Relaxed structures: amorphous SiO2/HfO2 with an oxide layer of 75% Ra and 25% Ca

Each slab has the added oxide between SiO2 below and HfO2 above. Learned potentials melted, quenched and relaxed it. DFT then relaxed only its middle, for up to 12 steps.

A slab (Ca2Hf24O104Ra6Si24), relaxed in r2SCAN:
160
Lattice="10.5 0 0 0 10.5 0 0 0 30" pbc="T T F"
O 8.537 1.519 5.371
O 7.627 9.33 5.407
O 7.318 6.586 5.473
O 8.149 4.062 5.646
O 9.685 7.836 5.603
O 0.241 3.421 5.713
O 1.026 5.926 5.877
Si 9.214 2.897 6.03
O 5.529 4.662 6.018
Si 8.112 7.9 6.037
Si 7.677 0.293 6.101
Si 7.079 5.138 6.207
O 2.837 4.144 6.265
O 6.146 0.677 6.535
Si 1.261 4.443 6.514
Si 0.442 7.311 6.455
O 1.574 8.473 6.721
Si 4.309 4.074 6.943
O 4.557 2.524 7.255
O 8.451 0.153 7.519
O 9.367 2.627 7.628
O 7.882 7.853 7.658
O 7.405 5.312 7.799
Si 5.653 1.527 7.854
O 10.353 6.924 7.906
O 3.285 7.091 8.019
O 0.984 4.418 8.134
Si 2.449 8.462 8.105
Si 8.473 1.536 8.388
O 4.376 4.827 8.378
O 7.002 2.208 8.457
O 3.362 9.729 8.453
Si 7.291 6.694 8.647
O 5.745 7.101 8.795
Si 4.351 6.326 8.954
O 5.295 0.674 9.129
Si 10.493 7.743 9.327
O 1.505 8.253 9.396
O 9.52 9.027 9.573
Si 0.853 4.032 9.741
Si 4.171 10.214 9.79
O 8.964 1.117 9.856
O 1.59 2.622 10.047
O 7.738 6.384 10.137
O 9.853 3.974 10.345
O 0.839 0.174 10.371
O 4.149 6.138 10.537
Si 9.771 10.363 10.472
O 3.363 0.864 10.608
O 1.779 5.089 10.559
O 10.206 6.786 10.577
O 4.727 9.073 10.683
Si 1.85 1.297 10.925
Ca 5.44 3.558 10.862
Si 8.8 6.592 11.336
O 7.46 3.362 11.468
Si 2.961 5.551 11.536
Si 8.982 3.773 11.793
O 9.339 10.171 12.018
O 8.223 7.857 12.172
O 3.778 4.455 12.349
O 8.845 5.369 12.351
O 2.491 6.856 12.38
O 1.748 1.335 12.528
Ra 5.306 8.083 12.811
O 9.763 3.041 12.942
O 0.116 8.041 13.019
Si 9.216 8.872 13.02
O 2.389 9.262 13.373
Si 1.664 7.779 13.459
Si 2.054 0.349 13.8
O 3.449 0.94 14.405
O 8.611 9.197 14.423
O 0.863 0.423 14.831
Ra 8.913 1.438 14.828
O 5.258 9.562 14.814
O 1.688 7.041 14.861
Ra 3.616 3.561 15.127
O 5.713 1.662 15.444
Ra 9.802 5.604 15.439
Si 4.673 0.414 15.45
Ra 7.057 8.773 16.71
Ra 1.128 9.022 16.672
O 3.968 0.168 16.896
O 8.96 3.658 16.91
O 4.771 3.882 17.247
O 9.238 7.268 17.199
Ca 6.783 2.585 17.283
O 8.368 0.581 17.365
O 2.821 2.095 18.798
Hf 9.51 3.785 18.838
O 0.234 5.508 18.802
O 5.561 6.144 18.794
O 2.732 8.922 18.785
O 5.367 1.802 18.874
O 0.055 1.947 18.87
O 2.989 5.55 18.927
O 5.286 9.046 18.926
Hf 3.939 0.252 19.011
O 8.064 8.955 19.04
O 0.018 9.175 18.974
Hf 4.02 3.719 19.051
Hf 9.153 0.316 19.176
Hf 9.226 7.195 19.23
Hf 3.967 7.332 19.349
O 7.967 2.568 19.407
O 8.202 5.303 19.355
Hf 1.379 2.038 20.426
Hf 1.448 5.486 20.449
Hf 6.562 5.723 20.417
O 2.506 0.271 20.515
Hf 6.479 1.891 20.524
Hf 6.625 9.041 20.481
Hf 1.352 9.06 20.482
O 7.72 0.298 20.646
O 2.547 3.762 20.682
O 5.465 3.837 20.69
O 2.504 7.295 20.757
O 7.729 7.314 20.766
O 5.161 0.259 20.898
O 10.478 3.788 20.854
O 10.498 7.274 20.872
O 10.495 0.327 20.959
O 5.183 7.349 20.98
O 1.116 2.046 22.595
O 6.364 2.051 22.574
O 1.115 5.55 22.598
O 6.362 5.555 22.577
O 1.116 9.053 22.596
O 6.361 9.061 22.573
O 9.089 2.047 22.782
O 3.834 2.053 22.778
O 3.832 5.554 22.774
O 9.089 5.551 22.785
O 3.832 9.054 22.776
O 9.088 9.05 22.78
Hf 4.952 0.304 23.057
Hf 10.207 0.299 23.077
Hf 4.95 3.804 23.058
Hf 10.204 3.799 23.079
Hf 4.949 7.306 23.055
Hf 10.205 7.302 23.079
Hf 2.371 2.05 24.177
Hf 7.612 2.049 24.163
Hf 2.371 5.552 24.177
Hf 7.612 5.552 24.164
Hf 2.371 9.052 24.178
Hf 7.612 9.053 24.161
O 6.319 0.308 24.533
O 6.318 3.806 24.531
O 6.319 7.311 24.527
O 1.075 0.303 24.554
O 3.52 0.301 24.594
O 8.761 0.298 24.596
O 1.074 3.801 24.554
O 3.518 3.803 24.592
O 8.758 3.799 24.595
O 1.075 7.303 24.554
O 3.519 7.302 24.593
O 8.759 7.302 24.597

A slab (Ca2Hf24O104Ra6Si24), relaxed in r2SCAN:
160
Lattice="10.5 0 0 0 10.5 0 0 0 30" pbc="T T F"
O 0.289 7.352 5.43
O 8.168 8.371 5.428
O 7.539 0.433 5.588
O 8.546 5.795 5.638
O 2.95 8.216 5.635
O 5.524 9.154 5.56
O 7.878 3.098 5.964
Si 9.219 7.242 5.963
Si 7.068 9.426 6.03
O 3.415 0.221 6.29
O 10.325 4.081 6.335
Si 4.06 9.236 6.289
O 9.895 1.526 6.357
Si 1.636 7.568 6.356
Si 8.265 1.59 6.465
O 1.94 2.366 6.484
Si 8.732 4.411 6.456
Si 0.412 2.685 6.9
O 2.099 6.208 7.129
Si 2.875 1.327 7.334
O 1.203 8.597 7.546
O 9.375 7.399 7.58
O 7.112 9.356 7.662
O 4.313 8.902 7.841
O 7.849 1.303 8.044
O 4.19 2.051 7.98
O 8.316 4.594 8
Si 10.303 8.498 8.344
O 9.588 9.929 8.294
O 1.874 0.763 8.524
O 0.317 2.795 8.529
O 5.764 4.244 8.529
O 3.12 4.274 8.554
Si 2.657 5.803 8.604
Si 8.041 10.284 8.63
Si 4.426 3.384 8.883
O 3.954 6.67 9.06
Si 7.215 4.671 9.187
Si 4.07 8.272 9.275
Si 1.052 1.749 9.554
O 1.595 6.115 9.788
O 0.042 8.169 9.907
O 7.022 6 10.014
O 2.66 8.594 10.051
O 7.559 9.971 10.119
O 7.709 3.514 10.256
O 5.296 8.448 10.302
O 4.522 3.342 10.51
Si 1.42 7.573 10.475
O 10.449 1.118 10.567
O 2.242 2.167 10.583
O 5.226 0.526 10.981
Si 6.151 9.752 10.956
Ca 5.384 6.213 11.319
Si 3.37 2.866 11.557
Si 7.772 3.383 11.834
Si 10.038 1.694 12.081
O 0.132 3.252 12.083
O 2.627 4.246 12.076
O 1.447 7.601 12.06
O 8.407 1.923 12.169
O 6.481 9.345 12.474
Ra 2.305 10.286 12.544
O 6.31 3.354 12.653
O 3.788 1.959 12.782
O 8.303 4.597 12.815
Si 1.235 4.1 12.927
Ca 5.88 1.091 13.1
O 0.022 0.737 13.219
O 0.805 5.554 13.431
O 6.079 5.94 13.454
Si 1.264 7.098 13.645
Si 6.87 4.577 13.715
O 1.516 3.204 14.222
Ra 7.848 8.038 14.17
O 2.739 7.381 14.292
O 0.103 7.926 14.335
O 7.007 4.05 15.207
O 2.669 10.181 15.177
O 7.173 10.431 15.547
Hf 3.709 8.51 15.743
Si 1.708 3.132 15.8
O 5.613 7.879 16.081
O 3.325 2.962 16.166
O 1.127 1.712 16.34
Ra 8.531 2.06 16.416
O 1.04 4.403 16.521
Ra 0.321 9.326 16.549
Hf 3.118 1.013 16.666
O 4.64 10.274 16.733
Ra 5.121 5.098 16.915
O 2.635 8.14 17.227
Hf 6.455 9.469 17.163
O 8.373 8.892 17.568
Hf 0.892 4.761 18.449
O 2.817 5.467 18.541
O 2.869 0.835 18.59
O 6.833 3.187 18.574
O 9.839 3.443 18.626
O 7.015 0.457 18.651
O 9.962 0.847 18.713
O 6.85 5.956 18.698
O 9.866 6.005 18.689
O 5.691 8.511 19.07
Hf 8.201 4.56 19.258
Hf 8.763 9.842 19.288
O 0.121 8.752 19.456
Ra 3.046 8.723 19.806
O 1.584 3.402 19.952
Hf 6.674 1.847 20.12
O 4.309 3.394 20.066
Hf 10.144 2.084 20.239
Hf 6.536 7.2 20.2
Hf 3.075 1.811 20.3
Hf 3.206 4.985 20.372
Hf 9.998 7.162 20.374
O 8.249 8.322 20.489
O 8.3 3.148 20.659
O 8.379 0.723 20.829
O 4.846 0.862 20.778
O 1.296 6.038 20.751
O 4.767 6.167 20.799
O 1.299 0.908 20.879
O 8.324 5.87 20.85
O 3.067 2.057 22.477
O 6.564 2.054 22.475
O 10.067 2.051 22.475
O 3.06 7.305 22.471
O 6.566 7.302 22.473
O 10.069 7.302 22.473
O 3.065 4.779 22.666
O 6.567 4.777 22.667
O 10.066 4.774 22.662
O 3.067 10.03 22.668
O 6.566 10.027 22.665
O 10.066 10.026 22.664
Hf 1.317 0.647 22.958
Hf 4.817 0.647 22.959
Hf 8.317 0.644 22.957
Hf 1.315 5.896 22.955
Hf 4.816 5.894 22.954
Hf 8.318 5.893 22.955
Hf 3.066 3.311 24.059
Hf 6.566 3.309 24.058
Hf 10.066 3.31 24.057
Hf 3.065 8.559 24.055
Hf 6.566 8.559 24.055
Hf 10.066 8.559 24.056
O 1.316 2.019 24.43
O 4.817 2.02 24.432
O 8.316 2.018 24.427
O 1.316 7.268 24.429
O 4.812 7.269 24.422
O 8.318 7.268 24.425
O 1.314 4.461 24.484
O 4.815 4.461 24.484
O 8.318 4.46 24.485
O 1.315 9.71 24.485
O 4.816 9.709 24.484
O 8.315 9.709 24.484

A slab (Ca2Hf24O104Ra6Si24), relaxed in r2SCAN:
160
Lattice="10.5 0 0 0 10.5 0 0 0 30" pbc="T T F"
O 8.62 4.161 5.336
O 5.714 4.137 5.528
O 0.747 5.16 5.494
O 2.702 7.331 5.621
O 5.277 7.773 5.808
O 7.341 6.293 5.945
O 3.892 2.138 5.956
Si 7.195 4.681 6.006
O 3.81 9.864 6.133
Si 10.064 4.243 6.155
O 3.202 4.806 6.244
Si 2.022 5.938 6.211
Si 4.367 3.67 6.379
Si 3.845 8.242 6.375
O 0.061 2.708 6.505
O 7.486 8.92 6.594
Si 6.628 7.547 6.662
O 9.301 0.423 6.774
Si 3.911 0.792 6.914
Si 8.727 9.537 7.425
O 7.202 4.192 7.544
O 9.757 8.275 7.507
Si 9.943 1.676 7.629
O 9.688 4.899 7.607
O 1.394 6.51 7.593
O 2.667 0.768 7.924
O 5.21 1.019 7.91
O 4.679 3.568 7.968
O 3.847 7.892 7.98
O 6.277 7.185 8.228
Si 0.535 7.675 8.314
Si 8.517 4.153 8.464
O 8.979 2.593 8.58
O 1.433 8.998 8.557
O 0.371 0.977 8.76
Si 5.148 2.332 8.896
O 8.257 10.079 8.876
Si 1.675 0.043 8.961
Si 4.896 7.31 9.086
O 4.198 5.918 9.566
O 6.487 2.793 9.716
O 8.297 5.061 9.761
O 0.113 7.102 9.767
O 2.143 3.959 10.025
O 4.211 1.758 10.057
O 4.982 8.22 10.374
O 2.177 0.215 10.511
Si 3.122 5.084 10.512
Si 8.241 10.334 10.476
O 8.209 1.382 11.033
O 6.865 9.784 11.044
Si 3.538 0.836 11.167
Si 7.101 2.56 11.209
Si 0.632 6.64 11.235
O 9.545 9.69 11.153
Si 8.501 5.225 11.349
O 2.187 6.235 11.293
O 4.175 4.44 11.638
Si 5.553 9.069 11.594
O 10.103 5.391 11.661
Ra 0.482 2.575 11.889
O 8.015 3.751 11.869
O 4.41 10.185 11.876
O 7.656 6.416 11.986
O 5.84 2.334 12.198
O 3.228 1.939 12.332
O 0.407 7.817 12.316
Si 4.407 3.139 12.524
Si 9.935 9.088 12.65
O 5.957 8.208 12.89
Si 7.354 7.391 13.301
O 8.563 8.505 13.324
O 0.099 10.176 13.582
O 4.464 3.409 14.076
O 0.705 2.452 14.445
O 7.207 6.698 14.695
Ca 1.758 0.514 14.946
Hf 5.204 1.73 15.079
O 4.06 0.163 15.286
O 7.139 1.649 15.308
Ca 9.398 1.587 15.455
Ra 2.349 4.164 16.249
Ra 5.467 8.296 16.421
O 4.597 2.674 16.58
Ra 6.518 4.525 16.592
O 0.303 0.38 16.677
Ra 9.579 8.08 16.727
O 0.596 6.007 17.142
O 4.293 6.033 17.09
O 7.456 6.79 17.672
Ra 4.139 0.814 18.38
O 1.847 2.312 18.473
Hf 0.472 0.815 18.65
O 9.207 1.991 18.709
O 6.34 2.268 18.829
O 4.348 8.287 18.792
O 6.378 9.852 18.775
O 9.292 4.631 18.989
O 9.298 9.918 18.952
O 1.946 9.996 18.968
O 2.51 4.747 19.096
Hf 0.617 5.759 19.056
Hf 3.96 6.272 19.056
Hf 7.666 0.789 19.37
O 5.805 5.118 19.352
Hf 7.815 6.037 19.442
O 9.696 7.159 19.491
O 1.996 7.152 19.553
Hf 2.135 3.175 20.364
Hf 9.38 3.218 20.511
Hf 6.049 3.366 20.459
Hf 5.678 8.673 20.451
Hf 2.477 8.821 20.479
O 0.507 1.94 20.621
O 4.101 2.885 20.569
O 7.424 7.559 20.619
Hf 9.238 8.765 20.603
O 7.699 2.118 20.933
O 0.606 4.573 20.92
O 4.378 7.121 20.904
O 7.706 4.649 21.035
O 4.149 9.971 21.001
O 7.626 10.02 21.042
O 0.595 9.492 21.073
O 2.371 3.498 22.665
O 5.869 3.504 22.662
O 9.378 3.498 22.664
O 2.374 8.748 22.672
O 9.382 8.747 22.673
O 5.873 8.752 22.67
O 2.37 0.775 22.868
O 5.871 0.777 22.862
O 9.374 0.774 22.866
O 2.372 6.026 22.865
O 5.874 6.03 22.858
O 9.375 6.027 22.862
Hf 4.123 4.916 23.146
Hf 7.623 4.917 23.145
Hf 0.624 4.913 23.15
Hf 0.623 10.162 23.159
Hf 4.12 10.164 23.155
Hf 7.622 10.165 23.154
Hf 5.87 2.253 24.247
Hf 2.371 2.253 24.253
Hf 9.372 2.251 24.251
Hf 2.374 7.499 24.257
Hf 5.875 7.5 24.252
Hf 9.376 7.498 24.256
O 0.621 3.547 24.626
O 4.12 3.548 24.621
O 7.62 3.547 24.616
O 0.627 8.794 24.635
O 4.122 8.796 24.629
O 7.625 8.796 24.626
O 0.62 1.105 24.681
O 4.122 1.107 24.677
O 7.62 1.107 24.675
O 0.623 6.352 24.678
O 4.127 6.353 24.674
O 7.624 6.354 24.673

A slab (Ca2Hf24O104Ra6Si24), relaxed in r2SCAN:
160
Lattice="10.5 0 0 0 10.5 0 0 0 30" pbc="T T F"
O 3.919 6.022 5.441
O 6.755 5.609 5.45
O 9.316 6.219 5.458
O 10.026 8.776 5.457
O 8.464 3.611 5.625
O 1.366 6.71 5.623
O 8.96 0.891 5.839
Si 8.218 5.173 6.024
Si 10.4 7.28 6.025
O 2.693 2.35 6.137
Si 5.292 5.45 6.124
O 5.055 3.831 6.191
O 0.951 0.298 6.305
Si 9.948 10.167 6.307
Si 8.991 2.382 6.544
Si 2.692 6.386 6.475
O 4.995 1.237 6.832
Si 4.161 2.634 6.809
O 0.071 2.704 6.816
Si 1.38 1.749 6.903
O 3.12 7.67 7.369
O 5.299 9.043 7.443
O 5.401 6.365 7.491
O 2.547 5.173 7.568
O 8.339 5.241 7.643
O 10.437 7.407 7.656
O 9.418 9.768 7.805
O 8.08 2.36 7.898
Si 5.199 0.071 7.958
Si 4.609 7.704 8.026
O 3.86 3.095 8.331
O 1.715 1.569 8.466
O 6.625 0.3 8.666
Si 9.597 8.398 8.655
O 3.906 0.121 8.936
Si 3.162 4.442 8.896
O 8.208 7.57 8.925
Si 8.342 5.941 9.084
Si 7.335 1.683 9.166
Si 2.406 0.425 9.405
O 1.884 9.376 9.393
O 4.242 7.88 9.592
O 9.801 5.58 9.785
O 6.126 2.45 9.92
O 1.823 4.332 9.85
O 4.344 5.085 9.864
O 7.061 5.431 9.903
O 1.691 6.883 10.012
Si 2.655 8.168 10.197
O 9.993 8.781 10.164
O 8.501 1.43 10.264
Si 0.828 5.548 10.383
Si 5.717 5.213 10.787
O 2.372 1.027 10.863
O 4.849 0.739 11.457
Si 5.57 2.297 11.531
Ca 5.437 9.059 11.45
O 3.094 8.538 11.671
Si 9.678 9.084 11.731
Si 8.314 1.105 11.843
O 5.923 3.98 11.794
O 5.607 6.52 11.776
O 8.255 9.956 11.91
O 0.761 5.383 11.992
Si 3.267 1.17 12.224
O 0.34 10.107 12.22
O 4.05 2.658 12.338
O 6.941 1.764 12.391
O 9.516 7.708 12.53
O 9.506 1.734 12.743
O 1.717 1.92 13.008
Ca 2.529 4.256 12.98
Si 0.401 0.934 13.222
O 3.315 0.054 13.406
Si 5.211 6.655 13.413
O 3.602 6.398 13.601
O 5.274 8.3 13.584
Hf 0.163 6.472 13.677
Hf 3.108 8.583 13.872
O 1.227 7.94 14.202
Ra 7.507 3.628 14.434
O 6.051 5.817 14.454
O 0.336 0.447 14.719
O 1.327 4.986 14.716
O 9.529 6.138 15.307
O 5.298 1.914 15.596
O 3.389 9.015 15.723
Ra 2.553 1.303 15.867
O 9.988 3.142 15.993
Ra 5.976 9.672 16.243
Hf 0.235 4.972 16.387
Ra 10.296 9.066 16.411
O 8.337 0.456 16.569
Ra 4.059 6.1 16.744
O 7.387 3.221 17.052
O 1.377 6.475 17.292
Hf 8.988 2.061 17.352
Hf 5.447 2.674 17.354
O 3.498 3.199 17.432
O 5.261 7.933 18.334
O 0.03 0.966 18.351
O 5.619 0.982 18.432
O 0.001 4.304 18.4
O 5.526 4.493 18.497
O 9.904 7.808 18.82
Hf 1.433 7.075 19.192
O 2.551 8.64 19.449
O 8.307 2.135 19.587
O 3.126 6.135 19.596
Ra 2.92 3.497 19.977
O 8.139 5.443 19.983
Hf 4.363 7.895 19.998
O 8.129 10.034 20.008
Hf 6.477 0.8 20.154
Hf 9.858 0.918 20.161
Hf 9.793 4.425 20.184
Hf 6.376 4.617 20.169
Hf 9.017 8.3 20.404
O 0.341 6.062 20.733
O 0.277 2.656 20.788
O 5.783 2.67 20.77
O 5.551 6.253 20.826
O 0.023 9.544 20.803
O 5.497 9.651 20.763
O 4.183 0.891 22.428
O 9.433 0.897 22.425
O 4.187 4.392 22.428
O 9.436 4.398 22.427
O 4.189 7.897 22.431
O 9.44 7.89 22.428
O 1.458 0.891 22.621
O 6.708 0.893 22.624
O 1.462 4.392 22.623
O 6.712 4.393 22.622
O 1.467 7.891 22.622
O 6.714 7.89 22.624
Hf 0.344 2.642 22.909
Hf 5.593 2.643 22.912
Hf 0.346 6.143 22.912
Hf 5.598 6.142 22.912
Hf 0.347 9.64 22.908
Hf 5.595 9.641 22.913
Hf 2.929 0.89 24.01
Hf 8.178 0.892 24.009
Hf 2.929 4.389 24.012
Hf 8.181 4.392 24.011
Hf 2.933 7.891 24.013
Hf 8.183 7.891 24.012
O 1.78 2.639 24.438
O 4.221 2.641 24.38
O 7.031 2.644 24.439
O 9.471 2.644 24.378
O 1.783 6.142 24.441
O 4.224 6.139 24.381
O 7.034 6.141 24.441
O 9.475 6.142 24.384
O 1.782 9.64 24.437
O 4.224 9.643 24.386
O 7.033 9.64 24.438
O 9.473 9.644 24.376

A slab (Ca2Hf24O104Ra6Si24), relaxed in r2SCAN:
160
Lattice="10.5 0 0 0 10.5 0 0 0 30" pbc="T T F"
O 10.09 9.16 5.348
O 9.346 1.275 5.432
O 10.116 6.56 5.417
O 9.196 4.045 5.563
O 2.081 8.043 5.657
Si 0.441 7.893 5.929
O 7.469 5.895 6.098
Si 9.2 10.285 6.124
Si 9.087 5.543 6.209
O 4.703 9.292 6.247
O 7.614 9.796 6.22
O 5.853 1.203 6.414
Si 9.341 2.633 6.353
O 4.55 5.86 6.404
Si 3.198 8.731 6.729
Si 6.062 10.117 6.759
O 5.995 3.833 6.875
Si 6.083 5.442 6.871
O 8.076 2.392 7.332
O 0.166 2.857 7.255
O 2.293 9.936 7.324
Si 6.465 2.39 7.357
O 10.027 10.475 7.529
Si 3.392 6.002 7.605
O 0.282 7.858 7.571
O 1.754 5.787 7.672
O 9.614 5.577 7.785
O 3.493 7.612 7.882
Si 1.002 10.329 8.223
O 6.267 6.156 8.314
Si 0.398 6.431 8.381
O 6.15 9.936 8.376
O 3.85 4.76 8.575
O 1.461 1.271 8.804
Si 0.568 2.601 8.797
O 6.029 2.026 8.875
O 1.354 3.911 9.4
Si 6.823 5.379 9.725
O 0.665 9.788 9.721
O 10.009 1.936 9.921
O 7.37 3.827 9.854
Si 2.812 4.515 9.893
O 0.546 6.936 9.872
Si 6.658 9.95 9.934
O 7.737 8.78 10.234
Si 6.716 2.356 10.274
O 8.071 6.256 10.283
O 3 8.604 10.434
O 7.348 0.847 10.478
O 2.652 5.977 10.713
Si 1.871 7.458 10.676
Si 0.219 0.613 10.751
O 3.39 3.434 10.896
O 5.645 5.459 10.853
O 5.428 9.446 10.852
O 3.774 0.791 11.184
Si 7.919 7.55 11.244
Si 3.911 9.666 11.367
O 5.708 2.546 11.526
O 9.724 10.126 11.628
O 1.273 1.105 11.812
Si 4.101 2.27 11.754
O 1.205 7.931 12.099
O 9.192 7.726 12.227
Si 6.063 5.684 12.421
O 6.744 7.199 12.364
Si 10.331 8.89 12.477
O 7.256 4.673 12.903
O 3.653 9.273 12.897
O 3.782 2.459 13.336
O 4.777 5.627 13.391
Ca 3.005 7.122 13.51
Ca 1.981 0.464 13.763
O 7.985 2.133 13.96
O 0.08 9.293 13.991
Si 7.496 3.612 14.161
Hf 3.963 4.071 14.788
O 2.471 5.349 14.825
O 6.02 3.614 14.92
Ra 8.621 7.263 14.901
Ra 5.791 0.591 15.07
O 8.308 4.482 15.316
O 3.4 9.988 15.628
O 1.181 1.46 15.688
Ra 9.269 0.57 16.047
O 3.592 2.526 16.174
O 7.304 9.024 16.244
Ra 0.342 4.638 16.508
O 4.596 4.817 16.626
O 0.076 7.449 16.715
Hf 2.542 0.653 16.838
Hf 6.73 4.48 16.801
O 6.93 6.442 16.947
O 7.218 2.384 17.125
Ra 3.488 7.497 17.323
O 1.399 9.891 17.914
Hf 3.871 3.328 18.029
Hf 7.264 8.096 18.079
O 8.446 4.457 18.322
O 8.815 9.528 18.334
O 2.036 3.969 18.429
O 5.477 8.974 18.407
O 3.776 1.34 18.494
Hf 0.145 8.294 18.479
O 5.726 3.865 18.668
Hf 7.617 2.642 19.053
O 9.044 7.14 19.06
O 1.359 6.865 19.168
O 9.315 1.631 19.369
O 3.823 6.083 19.412
O 6.771 6.495 19.755
O 6.705 1.115 19.889
Hf 5.271 10.14 20.006
Ra 1.536 1.212 20.082
Hf 1.962 5.233 20.081
Hf 8.684 5.501 20.059
Hf 8.659 10.384 20.15
Hf 5.378 5.229 20.208
O 0.033 4.509 20.507
O 10.394 9.422 20.524
O 3.571 3.895 20.624
O 7.032 9.188 20.601
O 7.223 4.021 20.662
O 3.582 9.486 20.658
O 1.801 0.058 22.27
O 5.313 0.053 22.275
O 8.813 0.057 22.272
O 1.796 5.306 22.267
O 5.312 5.302 22.269
O 8.8 5.308 22.27
O 1.802 2.782 22.461
O 5.305 2.776 22.459
O 8.802 2.781 22.463
O 1.807 8.032 22.457
O 5.31 8.029 22.462
O 8.808 8.03 22.467
Hf 3.553 3.896 22.748
Hf 0.051 3.9 22.751
Hf 7.053 3.899 22.753
Hf 3.558 9.148 22.754
Hf 7.06 9.148 22.756
Hf 0.058 9.152 22.754
Hf 1.804 6.565 23.847
Hf 1.802 1.315 23.852
Hf 5.306 1.315 23.854
Hf 8.805 1.315 23.854
Hf 5.307 6.562 23.851
Hf 8.806 6.562 23.855
O 0.058 0.024 24.228
O 3.555 0.023 24.221
O 7.061 0.024 24.225
O 0.051 5.274 24.223
O 3.554 5.273 24.213
O 7.056 5.273 24.227
O 0.052 2.466 24.281
O 3.554 2.464 24.279
O 7.051 2.466 24.282
O 0.06 7.715 24.281
O 3.555 7.712 24.279
O 7.055 7.714 24.284

A slab (Ca2Hf24O104Ra6Si24), relaxed in r2SCAN:
160
Lattice="10.5 0 0 0 10.5 0 0 0 30" pbc="T T F"
O 8.869 8.301 5.448
O 10.175 5.834 5.569
O 0.759 0.532 5.705
O 6.502 7.397 5.695
O 6.655 10.052 5.698
O 6.299 2.237 5.834
O 0.396 3.266 5.751
O 8.28 4 5.849
O 0.887 8.255 6.01
Si 10.03 7.358 6.136
Si 7.415 8.677 6.092
Si 9.808 4.388 6.244
O 5.803 4.938 6.247
Si 6.811 3.659 6.441
Si 0.844 1.93 6.556
Si 6.358 0.833 6.679
Si 0.954 9.727 6.691
Si 6.037 6.415 6.89
O 2.39 1.992 7.119
O 4.859 0.7 7.395
O 2.43 9.941 7.359
O 4.779 7.23 7.532
O 7.738 0.859 7.578
O 9.678 7.114 7.699
O 7.6 8.695 7.734
O 10.159 9.803 7.713
Si 3.263 0.778 7.829
O 10.222 1.77 7.756
O 9.866 4.404 7.858
O 6.827 3.411 8.037
O 7.197 6.24 8.049
Si 9.21 0.554 8.225
Si 8.287 7.394 8.467
O 2.878 5.903 8.6
O 4.265 3.652 8.856
Si 3.914 7.117 8.875
O 1.616 3.695 9.142
Si 5.854 3.459 9.349
Si 0.101 4.246 9.263
O 2.997 0.906 9.413
Si 3.002 4.484 9.388
O 2.937 8.321 9.409
O 9.275 0.608 9.846
O 5.82 1.924 9.959
O 0.168 5.665 10.012
O 8.618 7.347 10.053
O 9.768 3.221 10.178
O 4.775 6.754 10.229
O 6.342 4.476 10.416
Si 9.909 1.761 10.805
Si 10.012 6.872 10.832
O 0.567 8.1 10.813
Si 2.527 0.872 10.945
Si 2.174 8.375 10.856
O 3.147 4.811 10.987
O 1 1.482 11.239
Si 5.436 1.46 11.439
O 2.406 9.851 11.474
Si 3.946 6.127 11.563
O 5.86 10.402 11.55
O 3.786 1.604 11.728
Ca 6.902 6.098 11.725
O 2.824 7.301 11.88
O 8.96 1.793 12.126
O 9.56 6.334 12.287
O 7.061 8.205 12.425
O 6.277 2.334 12.544
O 8.111 4.309 12.791
O 4.875 5.859 12.791
Si 6.325 9.498 12.823
Si 7.819 2.696 12.995
Si 9.458 5.115 13.438
O 0.174 4.075 13.595
Ca 10.442 1.68 14.067
O 5.857 10.012 14.196
Ra 3.607 3.191 14.274
O 8.18 2.301 14.474
O 9.204 5.684 14.908
O 2.957 0.595 15.022
Ra 3.742 8.367 15.1
O 1.278 2.668 15.549
O 10.357 0.275 15.812
Hf 0.395 4.447 15.904
O 1.493 6.11 15.966
O 4.047 4.88 16.148
O 6.021 7.689 16.426
Hf 1.685 0.694 16.471
Ra 6.814 5.233 16.709
Ra 8.143 1.338 16.923
Ra 10.028 8.064 16.986
O 2.043 9.244 17.048
O 9.392 3.932 17.133
Hf 2.904 5.556 17.573
O 1.37 4.23 17.787
Hf 5.825 8.6 18.098
O 7.667 9.529 18.184
O 3.878 7.483 18.349
O 4.568 10.136 18.333
O 1.924 1.081 18.471
O 8.64 6.19 18.451
Hf 10.132 4.679 18.946
O 4.273 4.937 18.903
O 0.857 6.475 18.863
Hf 2.8 9.306 18.974
O 7.571 1.42 19.475
O 0.746 9.392 19.527
O 8.108 4.142 19.811
O 6.469 7.773 19.799
O 10.372 2.709 19.897
Ra 4.626 2.062 19.989
Hf 0.907 0.85 20.214
Hf 7.856 9.722 20.195
Hf 7.882 6.3 20.337
Hf 4.211 6.365 20.373
O 2.691 7.962 20.517
O 9.13 8.08 20.5
Hf 0.663 7.441 20.577
Hf 8.539 2.466 20.719
O 2.689 0.242 20.818
O 9.499 0.363 20.912
O 9.866 5.605 20.886
O 2.689 5.352 20.99
O 6.073 5.479 20.956
O 6.205 10.35 20.979
O 0.911 1.438 22.541
O 4.414 1.434 22.54
O 7.919 1.437 22.544
O 4.417 6.684 22.549
O 7.922 6.686 22.549
O 0.915 6.689 22.553
O 0.918 4.162 22.749
O 4.414 4.157 22.738
O 7.919 4.16 22.744
O 0.918 9.409 22.741
O 4.42 9.407 22.735
O 7.923 9.409 22.738
Hf 2.669 0.024 23.02
Hf 6.17 0.024 23.024
Hf 9.67 0.028 23.027
Hf 2.667 5.276 23.036
Hf 6.167 5.275 23.03
Hf 9.669 5.278 23.037
Hf 0.916 2.686 24.131
Hf 4.415 2.686 24.126
Hf 7.917 2.689 24.131
Hf 0.919 7.942 24.136
Hf 4.42 7.94 24.13
Hf 7.921 7.94 24.131
O 2.664 1.393 24.491
O 6.166 1.393 24.497
O 9.667 1.396 24.501
O 2.669 6.647 24.507
O 6.172 6.645 24.501
O 9.668 6.648 24.511
O 2.668 3.835 24.563
O 6.163 3.835 24.553
O 9.666 3.837 24.563
O 2.672 9.09 24.554
O 6.17 9.087 24.552
O 9.67 9.092 24.558
